Relaxed structures: Im-3m Na(110) on Fm-3m Co2MnAl(110)

2 cells of Na(110) on 1 of Co2MnAl(110), with [001] along [1-10]; the film is strained by −4.6% and −4.6% in the plane and +3.5% along its normal. The learned potential PET-MAD placed the film on the substrate, for up to three pairs of terminations. DFT then relaxed up to 6 Å on each side of the interface, with the rest of the substrate held and the rest of the film rigid, and the same atoms of each slab alone.

The interface (Al6Co12Mn6Na8), relaxed in r2SCAN+rVV10:
32
Lattice="3.992 0 0 0 5.6456 0 0 0 35.84" pbc="T T F"
Al 1.996 0 7.037
Co 0 1.411 7.037
Mn 1.996 2.823 7.037
Co 0 4.234 7.037
Mn 0 0 9.033
Co 1.996 1.411 9.033
Al 0 2.823 9.033
Co 1.996 4.234 9.033
Al 1.996 0 11.029
Co 0 1.411 11.029
Mn 1.996 2.823 11.029
Co 0 4.234 11.029
Mn 0.001 -0.001 13.019
Co 1.997 1.404 13.028
Al 0.001 2.823 13.02
Co 1.996 4.241 13.028
Co 0.002 1.406 15.012
Mn 1.997 2.823 15.041
Co 0.001 4.237 15.015
Al 1.997 5.643 15.043
Mn 0.001 0 16.98
Al 0.003 2.82 16.973
Co 2.013 1.456 17.08
Co 1.984 4.187 17.1
Na 1.118 1.334 19.707
Na 3.075 4.219 19.713
Na 3.107 1.271 22.817
Na 1.102 4.091 22.827
Na 1.118 1.21 25.876
Na 3.115 4.032 25.876
Na 3.117 1.213 28.855
Na 1.121 4.036 28.855

The strained slab of Im-3m Na(110) alone (Na8), relaxed in r2SCAN+rVV10:
8
Lattice="3.992 0 0 0 5.6456 0 0 0 22.4" pbc="T T F"
Na 1.136 1.208 6.625
Na 3.132 4.031 6.625
Na 3.13 1.207 9.679
Na 1.134 4.03 9.679
Na 1.134 1.2 12.703
Na 3.131 4.022 12.703
Na 3.134 1.204 15.682
Na 1.138 4.026 15.682
